Relaxed structures from a DFT study of these cases:
- RuO4 adsorbed on a full inhibitor layer of butanoic acid (bound by nPrCOOH + OH* → C4H7O2* + H2O; 0.7 per nm²) on methylated amorphous SiO2 (a model of SiOCH), with 2.8 Si-CH3 and 1.4 OH per nm²
- the reaction [C4H6O2]H* + RuO4 → [C4H6O2]ORuO2(OH)* at a full inhibitor layer of butanoic acid (bound by nPrCOOH + OH* → C4H7O2* + H2O; 0.7 per nm²) on methylated amorphous SiO2 (a model of SiOCH), with 2.8 Si-CH3 and 1.4 OH per nm²
- the reaction C-H* + RuO4 → C-(RuO4·H)* at a full inhibitor layer of butanoic acid (bound by nPrCOOH + OH* → C4H7O2* + H2O; 0.7 per nm²) on methylated amorphous SiO2 (a model of SiOCH), with 2.8 Si-CH3 and 1.4 OH per nm²

They can include metastable forms and reference structures, such as a clean host or a free molecule. Learned potentials proposed many of the starting structures, and made any amorphous part.

A slab (C8H26O61RuSi29), relaxed in r2SCAN+rVV10 with the first 34 atoms held:
125
Lattice="12.0481 0 0 -0.1842 12.0409 0 0 0 27.5" pbc="T T F"
H 6.495 8.504 6
H 1.397 2.37 6.221
H 5.891 4.253 6.189
H 11.44 11.547 6.235
O 0.269 11.591 6.618
O 0.771 2.226 6.933
O 8.161 3.645 7.092
H 10.633 4.226 7.212
Si 6.606 3.958 7.436
Si 6.571 8.685 7.449
Si 0.771 0.764 7.654
O 7.192 10.182 7.743
H 2.94 4.14 7.884
Si 9.444 3.98 8.027
O 5.941 2.668 8.148
O 7.549 7.546 8.092
O 5.076 8.57 8.086
O 2.237 0.405 8.21
O 6.488 5.182 8.481
O 9.145 0.083 8.704
O 11.695 0.874 8.784
O 9.067 5.368 8.81
O 3.884 10.753 8.875
O 9.703 2.679 8.951
Si 7.654 6.183 8.968
Si 7.948 10.878 9
Si 3.326 0.06 9.347
Si 10.2 1.178 9.301
Si 4.285 9.267 9.312
O 8.806 9.659 9.647
O 2.968 8.441 9.835
O 6.863 11.426 10.101
O 5.329 9.28 10.562
O 2.308 11.819 10.685
Si 3.014 4.298 9.334
O 3.003 5.892 9.479
O 4.475 1.164 9.66
Si 5.366 2.514 9.668
O 4.385 3.747 9.989
O 1.804 3.596 10.158
O 7.303 6.461 10.515
Si 2.852 7.027 10.587
O 6.54 2.628 10.806
O 10.321 1.086 10.904
Si 9.197 9.477 11.214
O 1.416 6.806 11.311
O 10.674 10.02 11.481
O 11.732 3.258 11.554
O 4.138 7.035 11.589
Si 1.307 3.312 11.676
O 9.016 7.962 11.72
Si 7.087 11.463 11.716
Si 10.475 2.327 11.927
O 9.046 3.148 11.88
Si 4.97 8.406 11.925
Si 7.578 2.409 12.034
Si 7.671 7.086 11.952
Si 1.997 0.291 12.131
O 7.931 0.844 12.063
O 8.169 10.346 12.097
O 1.97 1.928 12.225
O 0.294 11.842 12.267
O 6.411 7.962 12.52
O 1.689 4.575 12.651
O 5.859 11.27 12.748
Si 1.159 6.12 12.764
Si 11.447 10.615 12.768
O 3.981 9.249 12.879
O 8 5.947 13.026
O 2.746 11.596 13.221
O 11.691 6.127 13.348
O 0.307 9.373 13.253
O 10.768 1.804 13.421
O 7.069 2.76 13.535
H 9.242 3.862 13.679
O 1.916 7.162 13.78
O 10.391 11.223 13.87
Si 3.34 10.283 13.96
Si 1.119 8.498 14.346
Si 5.941 11.251 14.414
Si 10.283 0.672 14.46
Si 8.527 5.722 14.55
O 9.221 4.242 14.569
H 8.24 10.333 14.714
O 8.752 0.986 14.814
H 6.981 9.103 14.754
O 6.207 0.735 14.932
Si 7.365 1.861 14.901
Si 11.299 6.493 14.925
O 2.264 9.49 14.891
O 9.704 6.78 14.956
O 4.504 10.741 14.958
O 0.983 0.128 15.144
C 7.233 10.119 15.064
O 0.003 7.899 15.349
H 6.296 5.328 15.417
O 4.527 7.67 15.419
H 2.838 1.903 15.644
O 3.49 5.109 15.568
C 7.143 5.943 15.726
H 6.837 6.99 15.706
O 11.07 0.892 15.906
H 11.352 4.22 15.854
H 0.898 4.989 15.915
C 0.34 0.615 16.041
C 11.873 5.156 16.055
H 7.22 10.155 16.156
Ru 3.759 6.546 16.407
C 7.267 2.751 16.501
H 6.35 3.333 16.589
H 4.2 1.774 16.746
C 3.12 1.916 16.698
H 8.123 3.394 16.684
H 7.408 5.688 16.751
O 2.29 7.175 16.933
H 2.887 2.906 17.1
H 11.715 5.438 17.098
H 2.502 11.886 17.102
H 7.24 1.979 17.275
C 0.878 0.956 17.398
C 2.393 0.828 17.479
H 0.536 1.965 17.653
O 4.719 6.233 17.755
H 0.373 0.288 18.105
H 2.688 0.866 18.531

A slab (C8H26O61RuSi29), relaxed in r2SCAN+rVV10 with the first 34 atoms held:
125
Lattice="12.0481 0 0 -0.1842 12.0409 0 0 0 27.5" pbc="T T F"
H 6.495 8.504 6
H 1.397 2.37 6.221
H 5.891 4.253 6.189
H 11.44 11.547 6.235
O 0.269 11.591 6.618
O 0.771 2.226 6.933
O 8.161 3.645 7.092
H 10.633 4.226 7.212
Si 6.606 3.958 7.436
Si 6.571 8.685 7.449
Si 0.771 0.764 7.654
O 7.192 10.182 7.743
H 2.94 4.14 7.884
Si 9.444 3.98 8.027
O 5.941 2.668 8.148
O 7.549 7.546 8.092
O 5.076 8.57 8.086
O 2.237 0.405 8.21
O 6.488 5.182 8.481
O 9.145 0.083 8.704
O 11.695 0.874 8.784
O 9.067 5.368 8.81
O 3.884 10.753 8.875
O 9.703 2.679 8.951
Si 7.654 6.183 8.968
Si 7.948 10.878 9
Si 3.326 0.06 9.347
Si 10.2 1.178 9.301
Si 4.285 9.267 9.312
O 8.806 9.659 9.647
O 2.968 8.441 9.835
O 6.863 11.426 10.101
O 5.329 9.28 10.562
O 2.308 11.819 10.685
Si 3.016 4.294 9.331
O 3.015 5.89 9.463
O 4.475 1.162 9.659
Si 5.366 2.512 9.667
O 4.386 3.744 9.992
O 1.807 3.59 10.153
O 7.309 6.451 10.521
Si 2.849 7.021 10.574
O 6.542 2.623 10.8
O 10.321 1.093 10.906
Si 9.198 9.478 11.215
O 1.401 6.783 11.272
O 11.729 3.263 11.546
O 10.676 10.01 11.497
O 4.133 7.03 11.578
Si 1.304 3.306 11.669
O 9.015 7.963 11.716
Si 7.087 11.467 11.714
Si 10.469 2.34 11.928
O 9.039 3.157 11.88
Si 4.968 8.398 11.918
Si 7.575 2.412 12.031
Si 7.674 7.086 11.954
Si 1.994 0.28 12.134
O 7.933 0.846 12.071
O 8.163 10.344 12.095
O 1.956 1.917 12.224
O 0.299 11.814 12.286
O 6.407 7.957 12.516
O 1.69 4.571 12.64
Si 1.154 6.117 12.737
O 5.851 11.28 12.736
Si 11.426 10.611 12.798
O 3.991 9.237 12.885
O 8.011 5.974 13.053
O 2.747 11.587 13.226
O 11.694 6.116 13.344
O 0.239 9.361 13.346
O 10.761 1.832 13.429
O 7.05 2.774 13.524
O 1.925 7.171 13.717
H 9.188 3.892 13.753
O 10.342 11.259 13.846
Si 3.345 10.272 13.962
Si 1.135 8.467 14.358
Si 5.939 11.265 14.4
Si 10.261 0.699 14.462
O 9.142 4.272 14.641
Si 8.505 5.779 14.593
H 7.043 9.139 14.699
H 8.258 10.411 14.728
O 8.74 1.042 14.836
O 6.193 0.748 14.919
Si 7.336 1.892 14.9
Si 11.325 6.436 14.937
O 2.282 9.462 14.89
O 9.737 6.788 14.985
C 7.25 10.154 15.044
O 4.514 10.729 14.955
O 0.748 12.038 15.167
O 0.097 7.794 15.406
H 6.227 5.544 15.473
H 11.457 4.093 15.652
H 6.878 7.162 15.741
C 7.123 6.098 15.759
O 11.058 0.874 15.909
H 2.957 1.448 15.875
H 0.912 4.976 15.99
C 11.869 5.038 16.004
C 0.289 0.468 16.074
H 7.196 10.16 16.136
O 10.352 9.852 16.436
C 7.176 2.796 16.487
H 6.263 3.391 16.515
H 8.028 3.432 16.708
H 7.383 5.839 16.786
C 3.161 1.389 16.945
H 11.558 5.193 17.039
H 4.216 1.135 17.057
H 2.294 11.402 17.191
H 7.093 2.036 17.269
H 3.001 2.379 17.382
C 0.788 0.648 17.475
C 2.275 0.347 17.618
H 0.542 1.667 17.793
O 10.622 7.543 17.911
Ru 9.934 9.077 17.868
O 8.258 8.944 17.969
H -0.007 12.033 18.108
H 2.513 0.289 18.683
O 10.505 9.989 19.165

A slab (C8H26O61RuSi29), relaxed in r2SCAN+rVV10 with the first 34 atoms held:
125
Lattice="12.0481 0 0 -0.1842 12.0409 0 0 0 27.5" pbc="T T F"
H 6.495 8.504 6
H 1.397 2.37 6.221
H 5.891 4.253 6.189
H 11.44 11.547 6.235
O 0.269 11.591 6.618
O 0.771 2.226 6.933
O 8.161 3.645 7.092
H 10.633 4.226 7.212
Si 6.606 3.958 7.436
Si 6.571 8.685 7.449
Si 0.771 0.764 7.654
O 7.192 10.182 7.743
H 2.94 4.14 7.884
Si 9.444 3.98 8.027
O 5.941 2.668 8.148
O 7.549 7.546 8.092
O 5.076 8.57 8.086
O 2.237 0.405 8.21
O 6.488 5.182 8.481
O 9.145 0.083 8.704
O 11.695 0.874 8.784
O 9.067 5.368 8.81
O 3.884 10.753 8.875
O 9.703 2.679 8.951
Si 7.654 6.183 8.968
Si 7.948 10.878 9
Si 3.326 0.06 9.347
Si 10.2 1.178 9.301
Si 4.285 9.267 9.312
O 8.806 9.659 9.647
O 2.968 8.441 9.835
O 6.863 11.426 10.101
O 5.329 9.28 10.562
O 2.308 11.819 10.685
Si 3.016 4.297 9.332
O 3.012 5.892 9.472
O 4.475 1.163 9.66
Si 5.366 2.513 9.668
O 4.385 3.745 9.991
O 1.804 3.596 10.154
O 7.303 6.457 10.518
Si 2.85 7.025 10.582
O 6.54 2.626 10.805
O 10.32 1.088 10.904
Si 9.196 9.473 11.216
O 1.408 6.793 11.291
O 11.73 3.261 11.548
O 10.674 10.007 11.494
O 4.132 7.035 11.587
Si 1.304 3.313 11.671
O 9.01 7.96 11.721
Si 7.089 11.465 11.715
Si 10.472 2.332 11.925
O 9.044 3.152 11.879
Si 4.965 8.405 11.923
Si 7.578 2.409 12.034
Si 7.665 7.085 11.956
Si 1.988 0.291 12.127
O 7.935 0.844 12.064
O 8.168 10.346 12.097
O 1.963 1.927 12.223
O 0.287 11.84 12.268
O 6.405 7.965 12.519
O 1.69 4.574 12.647
O 5.859 11.276 12.745
Si 1.157 6.12 12.752
Si 11.444 10.613 12.779
O 3.977 9.257 12.869
O 7.985 5.955 13.042
O 2.732 11.597 13.225
O 11.693 6.123 13.344
O 0.311 9.382 13.278
O 10.767 1.81 13.419
O 7.066 2.76 13.533
H 9.227 3.879 13.698
O 1.922 7.166 13.751
O 10.38 11.229 13.87
Si 3.338 10.285 13.953
Si 1.131 8.483 14.347
Si 5.941 11.259 14.41
Si 10.282 0.679 14.461
O 9.19 4.25 14.591
Si 8.513 5.739 14.569
H 6.988 9.11 14.74
H 8.239 10.348 14.724
O 8.754 0.997 14.823
O 6.21 0.74 14.933
Si 7.365 1.871 14.903
Si 11.303 6.481 14.924
O 2.285 9.469 14.9
O 9.71 6.784 14.952
O 4.501 10.75 14.95
C 7.231 10.125 15.063
O 0.97 0.038 15.167
H 2.86 1.805 15.446
O 4.667 7.823 15.449
O 0.028 7.874 15.359
H 6.248 5.472 15.48
H 11.415 4.18 15.776
C 7.155 6.002 15.773
H 6.932 7.071 15.788
O 11.088 0.911 15.894
C 0.354 0.615 16.029
H 0.906 5.045 15.99
C 11.866 5.134 16.046
H 7.209 10.153 16.156
H 4.234 1.808 16.539
C 3.152 1.938 16.49
C 7.26 2.765 16.5
H 6.372 3.393 16.561
H 8.14 3.369 16.702
H 2.916 2.965 16.784
H 7.434 5.705 16.783
O 2.449 7.134 16.943
Ru 3.991 7.811 16.99
H 11.611 5.366 17.083
H 2.545 11.959 17.107
C 0.928 1.06 17.34
H 7.175 1.999 17.275
C 2.445 0.934 17.393
H 0.594 2.087 17.522
O 3.934 9.37 17.616
O 4.973 6.865 17.98
H 0.442 0.452 18.112
H 2.767 1.075 18.428

A slab (C8H26O57Si29), relaxed in r2SCAN+rVV10 with the first 34 atoms held:
120
Lattice="12.0481 0 0 -0.1842 12.0409 0 0 0 25" pbc="T T F"
H 6.495 8.504 6
H 1.397 2.37 6.221
H 5.891 4.253 6.189
H 11.44 11.547 6.235
O 0.269 11.591 6.618
O 0.771 2.226 6.933
O 8.161 3.645 7.092
H 10.633 4.226 7.212
Si 6.606 3.958 7.436
Si 6.571 8.685 7.449
Si 0.771 0.764 7.654
O 7.192 10.182 7.744
H 2.94 4.14 7.884
Si 9.444 3.98 8.027
O 5.941 2.668 8.148
O 7.549 7.546 8.092
O 5.076 8.57 8.086
O 2.237 0.405 8.21
O 6.488 5.182 8.481
O 9.145 0.083 8.704
O 11.695 0.874 8.784
O 9.067 5.368 8.81
O 3.884 10.753 8.875
O 9.703 2.679 8.951
Si 7.654 6.183 8.968
Si 7.948 10.878 9.001
Si 3.326 0.06 9.347
Si 10.2 1.178 9.301
Si 4.285 9.267 9.312
O 8.806 9.659 9.647
O 2.968 8.441 9.835
O 6.863 11.426 10.101
O 5.329 9.28 10.562
O 2.308 11.819 10.685
Si 3.016 4.296 9.332
O 3.007 5.891 9.47
O 4.474 1.164 9.66
Si 5.367 2.513 9.668
O 4.388 3.747 9.991
O 1.809 3.587 10.156
O 7.303 6.457 10.517
Si 2.849 7.024 10.58
O 6.54 2.622 10.806
O 10.323 1.09 10.905
Si 9.2 9.479 11.215
O 1.406 6.791 11.29
O 11.732 3.261 11.548
O 10.674 10.021 11.502
O 4.137 7.031 11.58
Si 1.306 3.307 11.673
O 9.02 7.962 11.715
Si 7.088 11.466 11.716
Si 10.47 2.337 11.924
O 9.041 3.155 11.878
Si 7.676 7.087 11.95
Si 4.971 8.399 11.921
Si 7.578 2.409 12.034
Si 1.999 0.281 12.136
O 7.939 0.844 12.066
O 8.164 10.343 12.097
O 1.963 1.92 12.229
O 0.303 11.822 12.294
O 6.412 7.959 12.516
O 1.69 4.571 12.647
O 5.858 11.282 12.746
Si 1.156 6.118 12.752
Si 11.439 10.608 12.8
O 3.996 9.237 12.891
O 8.006 5.957 13.032
O 2.757 11.589 13.223
O 0.269 9.356 13.314
O 10.763 1.818 13.42
O 11.694 6.116 13.353
O 7.062 2.76 13.532
H 9.201 3.888 13.734
O 1.925 7.164 13.743
O 10.375 11.241 13.883
Si 3.349 10.274 13.965
Si 1.136 8.473 14.361
Si 5.948 11.259 14.412
Si 10.28 0.693 14.469
O 9.156 4.266 14.623
Si 8.497 5.766 14.575
H 7.028 9.125 14.713
H 8.26 10.377 14.715
O 8.754 1.013 14.839
O 6.207 0.741 14.939
Si 7.358 1.877 14.908
Si 11.304 6.467 14.934
O 2.281 9.471 14.893
O 9.712 6.792 14.966
O 4.518 10.73 14.96
C 7.255 10.137 15.051
O 0.984 0.064 15.18
H 2.754 1.984 15.207
H 6.212 5.493 15.417
O 0.063 7.834 15.394
H 11.397 4.148 15.743
C 7.093 6.059 15.723
H 6.834 7.12 15.701
O 11.1 0.95 15.89
C 0.377 0.698 16.008
H 0.882 5.008 16.009
C 11.841 5.097 16.044
H 7.232 10.148 16.143
C 3.09 2.221 16.218
H 4.179 2.163 16.216
H 2.803 3.253 16.442
C 7.232 2.788 16.495
H 6.354 3.432 16.526
H 8.117 3.382 16.709
H 7.34 5.8 16.753
H 2.841 0.239 17.023
H 11.559 5.304 17.079
C 2.5 1.255 17.238
C 0.977 1.275 17.254
H 7.116 2.035 17.279
H 0.582 2.289 17.381
H 0.572 0.692 18.09
H 2.859 1.507 18.24

A slab (C8H26O57Si29), relaxed in r2SCAN+rVV10 with the first 34 atoms held:
120
Lattice="12.0481 0 0 -0.1842 12.0409 0 0 0 25" pbc="T T F"
H 6.495 8.504 6
H 1.397 2.37 6.221
H 5.891 4.253 6.189
H 11.44 11.547 6.235
O 0.269 11.591 6.618
O 0.771 2.226 6.933
O 8.161 3.645 7.092
H 10.633 4.226 7.212
Si 6.606 3.958 7.436
Si 6.571 8.685 7.449
Si 0.771 0.764 7.654
O 7.192 10.182 7.744
H 2.94 4.14 7.884
Si 9.444 3.98 8.027
O 5.941 2.668 8.148
O 7.549 7.546 8.092
O 5.076 8.57 8.086
O 2.237 0.405 8.21
O 6.488 5.182 8.481
O 9.145 0.083 8.704
O 11.695 0.874 8.784
O 9.067 5.368 8.81
O 3.884 10.753 8.875
O 9.703 2.679 8.951
Si 7.654 6.183 8.968
Si 7.948 10.878 9.001
Si 3.326 0.06 9.347
Si 10.2 1.178 9.301
Si 4.285 9.267 9.312
O 8.806 9.659 9.647
O 2.968 8.441 9.835
O 6.863 11.426 10.101
O 5.329 9.28 10.562
O 2.308 11.819 10.685
Si 3.016 4.295 9.332
O 3.007 5.89 9.469
O 4.474 1.164 9.659
Si 5.366 2.513 9.668
O 4.388 3.747 9.991
O 1.809 3.588 10.156
O 7.304 6.455 10.517
Si 2.848 7.023 10.579
O 6.541 2.623 10.803
O 10.322 1.09 10.905
Si 9.197 9.478 11.216
O 1.406 6.79 11.289
O 11.731 3.261 11.547
O 10.671 10.018 11.502
O 4.135 7.031 11.58
Si 1.306 3.307 11.673
O 9.017 7.962 11.715
Si 7.087 11.466 11.715
Si 10.471 2.336 11.925
O 9.042 3.154 11.88
Si 4.971 8.397 11.92
Si 7.577 2.409 12.032
Si 7.675 7.084 11.95
Si 1.996 0.282 12.135
O 7.937 0.844 12.066
O 8.162 10.343 12.098
O 1.961 1.92 12.228
O 0.299 11.822 12.283
O 6.411 7.956 12.516
O 1.688 4.571 12.647
O 5.855 11.282 12.744
Si 1.155 6.118 12.751
Si 11.438 10.61 12.795
O 3.998 9.233 12.893
O 8.01 5.958 13.034
O 2.752 11.584 13.22
O 0.269 9.362 13.314
O 10.766 1.821 13.421
O 11.693 6.118 13.353
O 7.057 2.763 13.529
H 9.205 3.886 13.737
O 1.923 7.165 13.742
O 10.378 11.244 13.882
Si 3.347 10.273 13.963
Si 1.134 8.474 14.359
Si 5.944 11.26 14.41
Si 10.279 0.696 14.467
O 9.153 4.263 14.627
Si 8.499 5.764 14.576
H 7.038 9.128 14.687
H 8.257 10.392 14.737
O 8.752 1.021 14.831
O 6.207 0.741 14.934
Si 7.354 1.88 14.903
Si 11.306 6.467 14.935
O 2.279 9.473 14.893
O 9.714 6.787 14.971
C 7.248 10.136 15.049
O 4.514 10.734 14.959
O 0.983 0.141 15.141
H 6.215 5.487 15.412
O 0.063 7.835 15.393
H 2.854 1.914 15.568
C 7.092 6.058 15.719
H 6.828 7.118 15.689
H 11.403 4.15 15.751
O 11.077 0.924 15.906
C 0.349 0.653 16.031
H 0.89 5.009 16.003
C 11.849 5.1 16.044
H 7.203 10.126 16.141
C 7.219 2.787 16.491
H 6.321 3.404 16.525
C 3.152 1.951 16.618
H 4.23 1.789 16.652
H 8.087 3.404 16.704
H 7.333 5.806 16.752
H 2.944 2.954 16.999
H 11.575 5.311 17.08
H 2.516 11.938 17.084
H 7.125 2.029 17.274
C 2.421 0.893 17.437
C 0.906 1.034 17.369
H 0.578 2.055 17.591
H 0.403 0.398 18.106
H 2.729 0.958 18.485

A slab (C8H26O61RuSi29), relaxed in r2SCAN+rVV10 with the first 34 atoms held:
125
Lattice="12.0481 0 0 -0.1842 12.0409 0 0 0 27.5" pbc="T T F"
H 6.495 8.504 6
H 1.397 2.37 6.221
H 5.891 4.253 6.189
H 11.44 11.547 6.235
O 0.269 11.591 6.618
O 0.771 2.226 6.933
O 8.161 3.645 7.092
H 10.633 4.226 7.212
Si 6.606 3.958 7.436
Si 6.571 8.685 7.449
Si 0.771 0.764 7.654
O 7.192 10.182 7.743
H 2.94 4.14 7.884
Si 9.444 3.98 8.027
O 5.941 2.668 8.148
O 7.549 7.546 8.092
O 5.076 8.57 8.086
O 2.237 0.405 8.21
O 6.488 5.182 8.481
O 9.145 0.083 8.704
O 11.695 0.874 8.784
O 9.067 5.368 8.81
O 3.884 10.753 8.875
O 9.703 2.679 8.951
Si 7.654 6.183 8.968
Si 7.948 10.878 9
Si 3.326 0.06 9.347
Si 10.2 1.178 9.301
Si 4.285 9.267 9.312
O 8.806 9.659 9.647
O 2.968 8.441 9.835
O 6.863 11.426 10.101
O 5.329 9.28 10.562
O 2.308 11.819 10.685
Si 3.016 4.295 9.332
O 2.999 5.889 9.474
O 4.473 1.165 9.66
Si 5.366 2.514 9.668
O 4.389 3.75 9.989
O 1.812 3.579 10.152
O 7.3 6.462 10.514
Si 2.847 7.024 10.583
O 6.54 2.625 10.805
O 10.323 1.09 10.904
Si 9.201 9.481 11.216
O 1.408 6.79 11.302
O 11.732 3.266 11.538
O 10.676 10.017 11.512
O 4.135 7.033 11.581
Si 1.307 3.303 11.668
O 9.015 7.964 11.716
Si 7.089 11.469 11.715
Si 10.47 2.343 11.917
O 9.042 3.161 11.868
Si 7.667 7.093 11.946
Si 4.968 8.403 11.922
Si 7.579 2.416 12.033
Si 2.001 0.278 12.137
O 7.932 0.849 12.072
O 8.17 10.35 12.095
O 1.956 1.914 12.226
O 0.309 11.81 12.313
O 6.41 7.967 12.516
O 1.697 4.565 12.639
O 5.859 11.269 12.741
Si 1.173 6.107 12.762
Si 11.428 10.61 12.816
O 3.989 9.241 12.887
O 7.992 5.958 13.026
O 2.759 11.592 13.229
O 0.234 9.344 13.346
O 10.764 1.831 13.412
O 11.705 6.098 13.37
O 7.075 2.78 13.532
O 1.925 7.169 13.746
H 9.206 3.906 13.763
O 10.362 11.259 13.883
Si 3.357 10.278 13.97
Si 1.149 8.478 14.361
Si 5.959 11.254 14.406
Si 10.285 0.715 14.473
O 9.164 4.309 14.641
Si 8.467 5.791 14.572
H 7.05 9.125 14.716
H 8.272 10.388 14.716
O 6.225 0.74 14.912
O 8.765 1.049 14.854
Si 7.356 1.892 14.907
Si 11.262 6.494 14.908
O 9.685 6.839 14.936
O 2.287 9.472 14.893
C 7.268 10.141 15.05
O 4.529 10.732 14.959
H 3.034 1.435 15.185
O 0.781 11.983 15.258
H 6.197 5.507 15.443
O 0.082 7.814 15.411
C 7.077 6.084 15.726
H 6.797 7.139 15.697
O 11.125 0.984 15.872
H 11.216 4.209 15.855
C 0.396 0.689 16.014
O 1.089 4.828 16.03
H 3.061 2.932 16.112
C 11.735 5.138 16.114
H 7.241 10.156 16.142
C 3.287 1.862 16.156
H 4.36 1.744 16.292
O 3.751 5.967 16.411
C 7.19 2.807 16.486
H 6.291 3.423 16.501
H 8.052 3.429 16.709
H 7.332 5.841 16.759
H 0.762 2.446 17.113
H 11.432 5.396 17.136
H 0.795 7.189 17.105
C 1.016 1.383 17.187
Ru 2.401 5.413 17.242
H 2.744 0.112 17.282
C 2.521 1.182 17.283
H 7.086 2.058 17.276
O 1.457 6.939 17.774
H 0.495 1.021 18.08
H 2.852 1.581 18.245
O 2.375 4.288 18.491

A slab (C8H26O57Si29), relaxed in r2SCAN+rVV10 with the first 34 atoms held:
120
Lattice="12.0481 0 0 -0.1842 12.0409 0 0 0 25" pbc="T T F"
H 6.495 8.504 6
H 1.397 2.37 6.221
H 5.891 4.253 6.189
H 11.44 11.547 6.235
O 0.269 11.591 6.618
O 0.771 2.226 6.933
O 8.161 3.645 7.092
H 10.633 4.226 7.212
Si 6.606 3.958 7.436
Si 6.571 8.685 7.449
Si 0.771 0.764 7.654
O 7.192 10.182 7.744
H 2.94 4.14 7.884
Si 9.444 3.98 8.027
O 5.941 2.668 8.148
O 7.549 7.546 8.092
O 5.076 8.57 8.086
O 2.237 0.405 8.21
O 6.488 5.182 8.481
O 9.145 0.083 8.704
O 11.695 0.874 8.784
O 9.067 5.368 8.81
O 3.884 10.753 8.875
O 9.703 2.679 8.951
Si 7.654 6.183 8.968
Si 7.948 10.878 9.001
Si 3.326 0.06 9.347
Si 10.2 1.178 9.301
Si 4.285 9.267 9.312
O 8.806 9.659 9.647
O 2.968 8.441 9.835
O 6.863 11.426 10.101
O 5.329 9.28 10.562
O 2.308 11.819 10.685
Si 3.017 4.295 9.332
O 3.008 5.89 9.469
O 4.474 1.164 9.66
Si 5.367 2.513 9.668
O 4.388 3.747 9.991
O 1.81 3.588 10.156
O 7.304 6.455 10.516
Si 2.848 7.023 10.579
O 6.541 2.622 10.803
O 10.322 1.09 10.905
Si 9.197 9.479 11.216
O 1.405 6.789 11.287
O 11.731 3.262 11.544
O 10.671 10.019 11.503
O 4.134 7.031 11.58
Si 1.305 3.307 11.672
O 9.017 7.962 11.715
Si 7.087 11.466 11.715
Si 10.471 2.338 11.923
O 9.041 3.154 11.88
Si 7.675 7.085 11.95
Si 4.97 8.398 11.92
Si 7.577 2.409 12.033
Si 1.996 0.282 12.135
O 7.938 0.844 12.067
O 8.162 10.343 12.098
O 1.96 1.92 12.228
O 0.299 11.823 12.288
O 6.41 7.956 12.516
O 1.687 4.571 12.646
Si 1.154 6.118 12.749
O 5.855 11.283 12.744
Si 11.435 10.611 12.798
O 3.997 9.236 12.891
O 8.01 5.958 13.033
O 2.752 11.586 13.222
O 0.265 9.362 13.318
O 10.768 1.823 13.42
O 11.692 6.118 13.352
O 7.056 2.763 13.529
H 9.202 3.887 13.741
O 1.921 7.166 13.74
O 10.372 11.247 13.88
Si 3.347 10.274 13.964
Si 1.134 8.474 14.36
Si 5.945 11.258 14.409
Si 10.278 0.699 14.466
O 9.149 4.264 14.629
Si 8.497 5.766 14.576
H 7.058 9.132 14.655
O 8.755 1.029 14.836
H 8.26 10.407 14.76
O 6.21 0.739 14.936
Si 7.353 1.882 14.905
Si 11.305 6.465 14.935
O 2.281 9.47 14.893
O 9.714 6.787 14.97
C 7.249 10.133 15.045
O 4.514 10.734 14.959
O 0.976 0.077 15.164
H 6.217 5.481 15.419
O 0.064 7.833 15.394
H 2.866 1.847 15.517
H 11.402 4.147 15.743
C 7.089 6.065 15.716
H 6.815 7.121 15.669
O 11.086 0.93 15.899
C 0.352 0.635 16.033
H 0.888 5.006 16.004
C 11.847 5.096 16.041
H 7.183 10.096 16.136
C 7.209 2.791 16.491
H 6.309 3.405 16.519
H 4.245 1.75 16.598
C 3.169 1.92 16.563
H 8.074 3.412 16.705
H 7.333 5.832 16.753
H 2.971 2.94 16.907
H 11.567 5.303 17.077
H 2.513 11.932 17.107
H 7.115 2.035 17.275
C 2.431 0.902 17.425
C 0.917 1.058 17.356
H 0.601 2.089 17.543
H 0.41 0.453 18.116
H 2.743 1.002 18.467
